Relaxed structures: P21/m TiS3(001) on Pn-3m Cu2O(110)

3 cells of TiS3(001) on 2 of Cu2O(110), with [1-10] along [1-10]; the film is strained by +1.7% and −1.8% in the plane and +0.0% along its normal. The learned potential PET-MAD placed the film on the substrate, for up to three pairs of terminations. DFT then relaxed up to 6 Å on each side of the interface, with the rest of the substrate held and the rest of the film rigid, and the same atoms of each slab alone.

The interface (64 Cu, 32 O, 54 S and 18 Ti atoms), relaxed in r2SCAN+rVV10:
168
Lattice="0 5.996 0 -8.4796 0 0 0 0 61.44" pbc="T T F"
Cu -6.662 3.002 6.903
Cu -2.422 3.002 6.903
O -6.235 0.005 7.585
O -1.995 0.005 7.585
O -8.43 3.002 7.556
O -4.191 3.002 7.556
Cu -5.117 1.411 7.714
Cu -0.877 1.411 7.714
Cu -5.115 4.595 7.718
Cu -0.875 4.595 7.718
Cu -7.337 0.005 9.032
Cu -3.097 0.005 9.032
Cu -7.556 2.997 9.219
Cu -3.316 2.997 9.219
O -8.429 0.005 10.532
O -4.189 0.005 10.532
Cu -5.24 1.518 10.575
Cu -1 1.518 10.575
O -6.327 3.004 10.599
O -2.087 3.004 10.599
Cu -5.236 4.486 10.57
Cu -0.996 4.486 10.57
Cu -7.42 0 12.054
Cu -3.18 0 12.054
Cu -7.42 2.998 12.054
Cu -3.18 2.998 12.054
O -6.36 0 13.553
O -2.12 0 13.553
Cu -5.3 1.499 13.553
Cu -1.06 1.499 13.553
O -4.24 2.998 13.553
O 0 2.998 13.553
Cu -5.3 4.497 13.553
Cu -1.06 4.497 13.553
Cu -7.42 0 15.052
Cu -3.18 0 15.052
Cu -7.42 2.998 15.052
Cu -3.18 2.998 15.052
O -4.24 0 16.551
O 0 0 16.551
Cu -5.3 1.499 16.551
Cu -1.06 1.499 16.551
O -6.36 2.998 16.551
O -2.12 2.998 16.551
Cu -5.3 4.497 16.551
Cu -1.06 4.497 16.551
Cu -7.42 0 18.05
Cu -3.18 0 18.05
Cu -7.42 2.998 18.05
Cu -3.18 2.998 18.05
O -6.36 0 19.549
O -2.12 0 19.549
Cu -5.3 1.499 19.549
Cu -1.06 1.499 19.549
O -4.24 2.998 19.549
O 0 2.998 19.549
Cu -5.3 4.497 19.549
Cu -1.06 4.497 19.549
Cu -7.42 0 21.048
Cu -3.18 0 21.048
Cu -7.42 2.998 21.048
Cu -3.18 2.998 21.048
O -4.24 0 22.547
O 0 0 22.547
Cu -5.3 1.499 22.547
Cu -1.06 1.499 22.547
O -6.36 2.998 22.547
O -2.12 2.998 22.547
Cu -5.3 4.497 22.547
Cu -1.06 4.497 22.547
Cu -7.42 0 24.046
Cu -3.18 0 24.046
Cu -7.42 2.998 24.046
Cu -3.18 2.998 24.046
O -6.366 0.065 25.537
Cu -1.005 1.451 25.524
Cu -5.301 1.566 25.534
O -4.226 3.059 25.544
Cu -1.026 4.441 25.524
Cu -5.283 4.568 25.53
O -2.064 5.952 25.485
O -8.435 2.951 25.56
Cu -3.261 0.074 26.873
Cu -7.46 0.01 27.027
Cu -3.14 2.971 27.041
Cu -7.399 3.017 27.082
O -4.364 0.184 28.337
Cu -5.325 4.623 28.297
Cu -5.377 1.713 28.441
Cu -1.106 4.384 28.361
Cu -1.029 1.381 28.452
O -2.087 2.867 28.509
O -8.468 5.848 28.549
O -6.426 3.199 28.619
Cu -2.83 5.904 29.407
Cu -7.433 4.596 29.777
S -5.34 1.385 31.389
S -0.829 1.637 31.42
S -2.499 5.345 31.444
S -8.198 3.353 31.474
S -3.678 3.649 31.488
S -6.466 5.673 31.465
Ti -7.319 1.511 32.938
Ti -4.495 5.514 32.949
Ti -1.675 3.476 32.959
S -3.088 1.502 33.857
S -5.913 3.506 33.856
S -0.259 5.499 33.854
S -5.913 0.512 34.699
S -0.256 2.497 34.703
S -3.081 4.509 34.702
Ti -1.672 0.505 35.624
Ti -4.498 2.504 35.624
Ti -7.325 4.502 35.624
S -8.141 0.338 37.099
S -3.674 0.695 37.127
S -2.488 2.337 37.099
S -6.5 2.693 37.127
S -5.314 4.335 37.099
S -0.847 4.692 37.127
S -5.97 0.41 40.168
S -1.496 0.763 40.196
S -0.317 2.409 40.168
S -4.323 2.762 40.196
S -3.143 4.407 40.168
S -7.149 4.761 40.196
Ti -7.966 0.595 41.671
Ti -2.313 2.594 41.671
Ti -5.139 4.593 41.671
S -3.73 0.593 42.594
S -6.556 2.592 42.594
S -0.903 4.59 42.594
S -0.9 1.594 43.435
S -3.726 3.593 43.435
S -6.553 5.591 43.435
Ti -5.143 1.593 44.36
Ti -7.969 3.591 44.36
Ti -2.316 5.59 44.36
S -3.132 1.426 45.836
S -5.959 3.424 45.836
S -0.306 5.423 45.836
S -7.145 1.782 45.863
S -1.491 3.781 45.863
S -4.318 5.78 45.863
S -0.961 1.498 48.904
S -4.967 1.851 48.933
S -3.787 3.496 48.904
S -7.793 3.85 48.933
S -6.614 5.495 48.904
S -2.14 5.848 48.933
Ti -2.957 1.683 50.407
Ti -5.783 3.682 50.407
Ti -0.13 5.68 50.407
S -7.196 1.681 51.328
S -1.543 3.679 51.328
S -4.37 5.678 51.328
S -1.543 0.683 52.155
S -4.37 2.682 52.155
S -7.196 4.68 52.155
Ti -5.784 0.681 53.082
Ti -0.131 2.68 53.082
Ti -2.958 4.678 53.082
S -3.783 0.514 54.558
S -7.781 0.858 54.573
S -6.61 2.513 54.558
S -2.128 2.856 54.573
S -0.956 4.511 54.558
S -4.954 4.855 54.573

The strained slab of P21/m TiS3(001) alone (54 S and 18 Ti atoms), relaxed in r2SCAN+rVV10:
72
Lattice="0 5.996 0 -8.4796 0 0 0 0 38.4" pbc="T T F"
S -5.327 1.347 7.636
S -0.844 1.684 7.632
S -8.153 3.346 7.636
S -3.67 3.683 7.632
S -2.5 5.344 7.636
S -6.497 5.682 7.632
Ti -7.326 1.515 9.122
Ti -1.673 3.513 9.122
Ti -4.499 5.512 9.122
S -3.087 1.514 10.045
S -5.913 3.512 10.045
S -0.26 5.511 10.045
S -5.912 0.516 10.886
S -0.259 2.514 10.886
S -3.085 4.513 10.886
Ti -1.672 0.514 11.807
Ti -4.499 2.513 11.807
Ti -7.325 4.512 11.807
S -8.141 0.347 13.282
S -3.674 0.704 13.31
S -2.488 2.346 13.282
S -6.501 2.703 13.31
S -5.315 4.345 13.282
S -0.848 4.701 13.31
S -5.97 0.419 16.351
S -1.497 0.773 16.379
S -0.317 2.418 16.351
S -4.323 2.771 16.379
S -3.144 4.417 16.351
S -7.15 4.77 16.379
Ti -7.966 0.605 17.854
Ti -2.313 2.603 17.854
Ti -5.14 4.602 17.854
S -3.73 0.602 18.778
S -6.557 2.601 18.778
S -0.903 4.599 18.778
S -0.9 1.603 19.618
S -3.727 3.602 19.618
S -6.553 5.601 19.618
Ti -5.143 1.602 20.543
Ti -7.969 3.6 20.543
Ti -2.316 5.599 20.543
S -3.133 1.435 22.019
S -7.145 1.792 22.047
S -5.959 3.433 22.019
S -1.492 3.79 22.047
S -0.306 5.432 22.019
S -4.318 5.789 22.047
S -0.961 1.507 25.087
S -4.967 1.86 25.116
S -3.788 3.506 25.087
S -7.794 3.859 25.116
S -6.614 5.504 25.087
S -2.141 5.857 25.116
Ti -2.957 1.692 26.59
Ti -5.784 3.691 26.59
Ti -0.131 5.69 26.59
S -7.197 1.69 27.511
S -1.543 3.688 27.511
S -4.37 5.687 27.511
S -1.544 0.692 28.338
S -4.37 2.691 28.338
S -7.197 4.689 28.338
Ti -5.785 0.691 29.265
Ti -0.132 2.689 29.265
Ti -2.958 4.688 29.265
S -3.783 0.523 30.74
S -6.61 2.522 30.74
S -0.957 4.521 30.74
S -7.781 0.867 30.756
S -2.128 2.866 30.756
S -4.955 4.864 30.756
